Relaxed structures: R-3m CuCrO2(11-20) on 4H SiC(10-10)

2 cells of CuCrO2(11-20) on 2 of SiC(10-10), with [1-10-1] along [1-210]; the film is strained by +4.3% and +2.2% in the plane and −1.9% along its normal. The learned potential PET-MAD placed the film on the substrate, for up to three pairs of terminations. DFT then relaxed up to 6 Å on each side of the interface, with the rest of the substrate held and the rest of the film rigid, and the same atoms of each slab alone.

The interface (56 C, 26 Cr, 26 Cu, 52 O and 56 Si atoms), relaxed in r2SCAN+rVV10:
216
Lattice="-6.1479 0 0 -3.074 -10.0628 0 0 0 50.4" pbc="T T F"
C -7.686 -9.369 6.91
C -4.612 -9.369 6.91
Si -7.686 -7.664 6.971
Si -4.612 -7.664 6.971
C -6.15 -6.804 7.529
C -3.076 -6.804 7.529
Si -6.15 -0.078 7.519
Si -3.076 -0.078 7.519
Si -6.15 -4.997 7.825
Si -3.076 -4.997 7.825
C -6.15 -1.869 7.756
C -3.076 -1.869 7.756
Si -4.613 -2.442 8.491
Si -1.539 -2.442 8.491
C -4.612 -4.374 8.562
C -1.538 -4.374 8.562
C -6.149 -9.436 9.436
C -3.075 -9.436 9.436
Si -6.148 -7.596 9.472
Si -3.074 -7.596 9.472
Si -7.686 -10.061 10.307
Si -4.612 -10.061 10.307
C -7.686 -6.894 10.295
C -4.612 -6.894 10.295
C -4.612 -1.884 10.344
C -1.538 -1.884 10.344
Si -4.611 -5.016 10.367
Si -1.537 -5.016 10.367
C -6.149 -4.399 11.212
C -3.075 -4.399 11.212
Si -6.148 -2.484 11.205
Si -3.074 -2.484 11.205
C -7.685 -9.438 12.101
C -4.611 -9.438 12.101
Si -7.685 -7.546 12.101
Si -4.611 -7.546 12.101
Si -6.148 -10.062 12.988
Si -3.074 -10.062 12.988
C -6.148 -6.916 12.988
C -3.074 -6.916 12.988
Si -6.148 -5.03 12.988
Si -3.074 -5.03 12.988
C -6.148 -1.884 12.988
C -3.074 -1.884 12.988
C -4.611 -4.407 13.876
C -1.537 -4.407 13.876
Si -4.611 -2.515 13.876
Si -1.537 -2.515 13.876
C -6.148 -9.438 14.763
C -3.074 -9.438 14.763
Si -6.148 -7.546 14.763
Si -3.074 -7.546 14.763
Si -7.685 -10.062 15.651
Si -4.611 -10.062 15.651
C -7.685 -6.916 15.651
C -4.611 -6.916 15.651
Si -4.611 -5.03 15.651
Si -1.537 -5.03 15.651
C -4.611 -1.884 15.651
C -1.537 -1.884 15.651
C -6.148 -4.407 16.538
C -3.074 -4.407 16.538
Si -6.148 -2.515 16.538
Si -3.074 -2.515 16.538
C -7.685 -9.438 17.425
C -4.611 -9.438 17.425
Si -7.685 -7.546 17.425
Si -4.611 -7.546 17.425
Si -6.148 -10.062 18.313
Si -3.074 -10.062 18.313
C -6.148 -6.916 18.313
C -3.074 -6.916 18.313
Si -6.148 -5.03 18.313
Si -3.074 -5.03 18.313
C -6.148 -1.884 18.313
C -3.074 -1.884 18.313
C -4.611 -4.407 19.2
C -1.537 -4.407 19.2
Si -4.611 -2.515 19.2
Si -1.537 -2.515 19.2
C -6.167 -9.437 20.09
C -3.084 -9.433 20.091
Si -6.165 -7.535 20.09
Si -3.07 -7.534 20.09
C -4.615 -6.919 20.912
Si -1.549 -0.01 20.944
Si -7.708 -10.056 20.974
C -7.694 -6.926 21.015
Si -4.612 -5.037 20.97
Si -1.546 -5.039 20.996
C -4.632 -1.874 20.987
C -1.565 -1.888 20.979
C -6.142 -4.407 21.842
C -3.09 -4.403 21.895
Si -6.175 -2.531 21.855
Si -3.108 -2.535 21.859
C -4.634 -9.437 22.72
Si -4.629 -7.531 22.678
C -7.735 -9.433 22.804
Si -7.685 -7.526 22.879
Si -3.096 -0.065 23.389
C -6.078 -6.925 23.592
C -3.159 -6.896 23.559
Si -6.12 -5.076 23.616
C -6.232 -1.9 23.612
Si -3.13 -5.064 23.723
C -3.137 -1.867 23.739
Si -0.083 -0.005 23.732
C -1.522 -4.458 24.454
Si -1.564 -2.611 24.488
C -4.674 -4.349 24.61
Si -4.758 -2.49 24.568
Cu -4.711 -7.25 25.177
Cr -8.871 -9.574 26.142
O -1.574 -2.284 26.111
O -5.049 -1.644 26.065
Cr -6.902 -5.005 26.245
O -3.227 -7.825 26.263
O -6.544 -6.688 26.348
Cu -3.812 -4.777 26.326
Cu -3.296 -1.904 26.712
O -2.283 -5.226 27.408
Cr -8.027 -7.211 27.542
O -6.08 -4.035 27.55
Cr -6.435 -2.096 27.526
O -7.483 -9.138 27.619
O -0.798 -0.163 27.555
Cu -5.687 -9.67 27.683
Cr -8.791 -9.658 29.028
O -3.179 -7.706 29.028
O -6.796 -6.591 29.042
Cr -7.303 -4.618 28.995
O -1.606 -2.622 28.979
O -5.219 -1.576 29.037
Cu -5.004 -7.202 29.096
Cu -3.398 -2.051 29.148
Cu -5.745 -9.645 30.465
O -7.564 -9.115 30.488
Cr -8.071 -7.135 30.458
O -2.423 -5.154 30.454
Cu -4.237 -4.634 30.515
O -6.049 -4.088 30.459
Cr -6.519 -2.112 30.46
O -0.86 -0.138 30.46
Cr -8.84 -9.657 31.922
O -3.168 -7.617 31.923
Cu -4.997 -7.136 31.923
O -6.827 -6.66 31.922
Cr -7.303 -4.625 31.922
O -1.631 -2.586 31.923
Cu -3.46 -2.105 31.923
O -5.29 -1.628 31.922
Cu -5.766 -9.652 33.38
O -7.595 -9.175 33.379
Cr -8.071 -7.141 33.379
O -2.399 -5.102 33.38
Cu -4.229 -4.62 33.38
O -6.058 -4.144 33.379
Cr -6.534 -2.11 33.379
O -0.862 -0.07 33.38
Cr -8.84 -9.657 34.835
O -3.168 -7.617 34.837
Cu -4.997 -7.136 34.836
O -6.827 -6.66 34.835
Cr -7.303 -4.625 34.835
O -1.631 -2.586 34.837
Cu -3.46 -2.105 34.836
O -5.29 -1.628 34.835
Cu -5.766 -9.652 36.293
O -7.595 -9.175 36.292
Cr -8.071 -7.141 36.292
O -2.399 -5.102 36.293
Cu -4.229 -4.62 36.293
O -6.058 -4.144 36.292
Cr -6.534 -2.11 36.292
O -0.862 -0.07 36.293
Cr -8.84 -9.657 37.748
O -3.168 -7.617 37.75
Cu -4.997 -7.136 37.749
O -6.827 -6.66 37.748
Cr -7.303 -4.625 37.748
O -1.631 -2.586 37.75
Cu -3.46 -2.105 37.749
O -5.29 -1.628 37.748
Cu -5.767 -9.658 39.177
O -7.588 -9.132 39.178
Cr -8.072 -7.141 39.229
O -2.407 -5.151 39.18
Cu -4.23 -4.627 39.177
O -6.051 -4.1 39.178
Cr -6.535 -2.109 39.229
O -0.87 -0.119 39.18
Cr -8.841 -9.658 40.603
Cr -7.303 -4.626 40.603
O -3.17 -7.698 40.664
Cu -4.998 -7.142 40.652
O -6.824 -6.586 40.661
O -1.633 -2.667 40.664
Cu -3.461 -2.11 40.652
O -5.288 -1.554 40.661
Cu -5.767 -9.659 41.983
Cu -4.23 -4.628 41.983
O -7.539 -9.064 42.07
O -2.457 -5.222 42.069
O -6.002 -4.032 42.07
O -0.92 -0.191 42.069
Cr -8.073 -7.143 42.239
Cr -6.536 -2.111 42.239
Cr -8.841 -9.658 43.356
Cu -4.998 -7.141 43.397
Cr -7.304 -4.626 43.356
Cu -3.461 -2.11 43.397
O -3.242 -7.885 43.543
O -6.757 -6.4 43.54
O -1.705 -2.854 43.543
O -5.22 -1.368 43.54

The strained slab of R-3m CuCrO2(11-20) alone (26 Cr, 26 Cu and 52 O atoms), relaxed in r2SCAN+rVV10:
104
Lattice="-6.1479 0 0 -3.074 -10.0628 0 0 0 30.72" pbc="T T F"
O -3.271 -7.834 6.705
O -6.729 -6.496 6.705
O -1.734 -2.802 6.705
O -5.192 -1.465 6.705
Cr -8.843 -9.681 6.8
Cu -5 -7.165 6.849
Cr -7.306 -4.649 6.8
Cu -3.463 -2.133 6.849
Cr -8.074 -7.165 7.991
Cr -6.537 -2.133 7.991
Cu -5.769 -9.681 8.146
O -7.572 -9.125 8.088
O -2.428 -5.205 8.089
Cu -4.232 -4.65 8.146
O -6.035 -4.094 8.088
O -0.891 -0.173 8.089
O -3.181 -7.714 9.534
Cu -5 -7.165 9.523
O -6.818 -6.615 9.533
O -1.644 -2.683 9.534
Cu -3.463 -2.133 9.523
O -5.281 -1.584 9.533
Cr -8.842 -9.68 9.573
Cr -7.305 -4.649 9.573
Cu -5.768 -9.68 10.988
O -7.58 -9.142 10.993
Cr -8.074 -7.164 10.968
O -2.419 -5.186 10.993
Cu -4.231 -4.649 10.988
O -6.043 -4.111 10.993
Cr -6.537 -2.133 10.968
O -0.882 -0.155 10.993
Cr -8.841 -9.68 12.446
O -3.17 -7.641 12.448
Cu -4.999 -7.16 12.447
O -6.828 -6.683 12.446
Cr -7.305 -4.649 12.446
O -1.633 -2.61 12.448
Cu -3.462 -2.128 12.447
O -5.291 -1.652 12.446
Cu -5.768 -9.675 13.904
O -7.597 -9.199 13.903
Cr -8.073 -7.165 13.903
O -2.401 -5.125 13.904
Cu -4.231 -4.644 13.904
O -6.06 -4.168 13.903
Cr -6.536 -2.133 13.903
O -0.864 -0.094 13.904
Cr -8.841 -9.68 15.36
O -3.17 -7.641 15.361
Cu -4.999 -7.16 15.361
O -6.828 -6.683 15.36
Cr -7.305 -4.649 15.36
O -1.633 -2.61 15.361
Cu -3.462 -2.128 15.361
O -5.291 -1.652 15.36
Cu -5.768 -9.675 16.817
O -7.597 -9.199 16.816
Cr -8.073 -7.165 16.816
O -2.401 -5.125 16.817
Cu -4.231 -4.644 16.817
O -6.06 -4.168 16.816
Cr -6.536 -2.133 16.816
O -0.864 -0.094 16.817
Cr -8.841 -9.68 18.273
O -3.17 -7.641 18.274
Cu -4.999 -7.16 18.274
O -6.828 -6.683 18.273
Cr -7.305 -4.649 18.273
O -1.633 -2.61 18.274
Cu -3.462 -2.128 18.274
O -5.291 -1.652 18.273
Cu -5.769 -9.682 19.701
O -7.589 -9.155 19.703
O -2.409 -5.174 19.704
Cu -4.232 -4.651 19.701
O -6.052 -4.124 19.703
O -0.872 -0.143 19.704
Cr -8.074 -7.164 19.753
Cr -6.537 -2.133 19.753
Cr -8.842 -9.681 21.128
Cr -7.305 -4.65 21.128
O -3.172 -7.722 21.189
Cu -4.999 -7.165 21.177
O -6.826 -6.609 21.185
O -1.635 -2.69 21.189
Cu -3.462 -2.134 21.177
O -5.289 -1.578 21.185
Cu -5.769 -9.683 22.508
Cu -4.232 -4.652 22.508
O -7.541 -9.088 22.594
O -2.459 -5.246 22.594
O -6.004 -4.056 22.594
O -0.922 -0.214 22.594
Cr -8.075 -7.166 22.763
Cr -6.538 -2.135 22.763
Cr -8.843 -9.681 23.88
Cu -5 -7.165 23.921
Cr -7.306 -4.65 23.88
Cu -3.463 -2.134 23.921
O -3.243 -7.909 24.067
O -6.758 -6.424 24.065
O -1.706 -2.878 24.067
O -5.221 -1.392 24.065
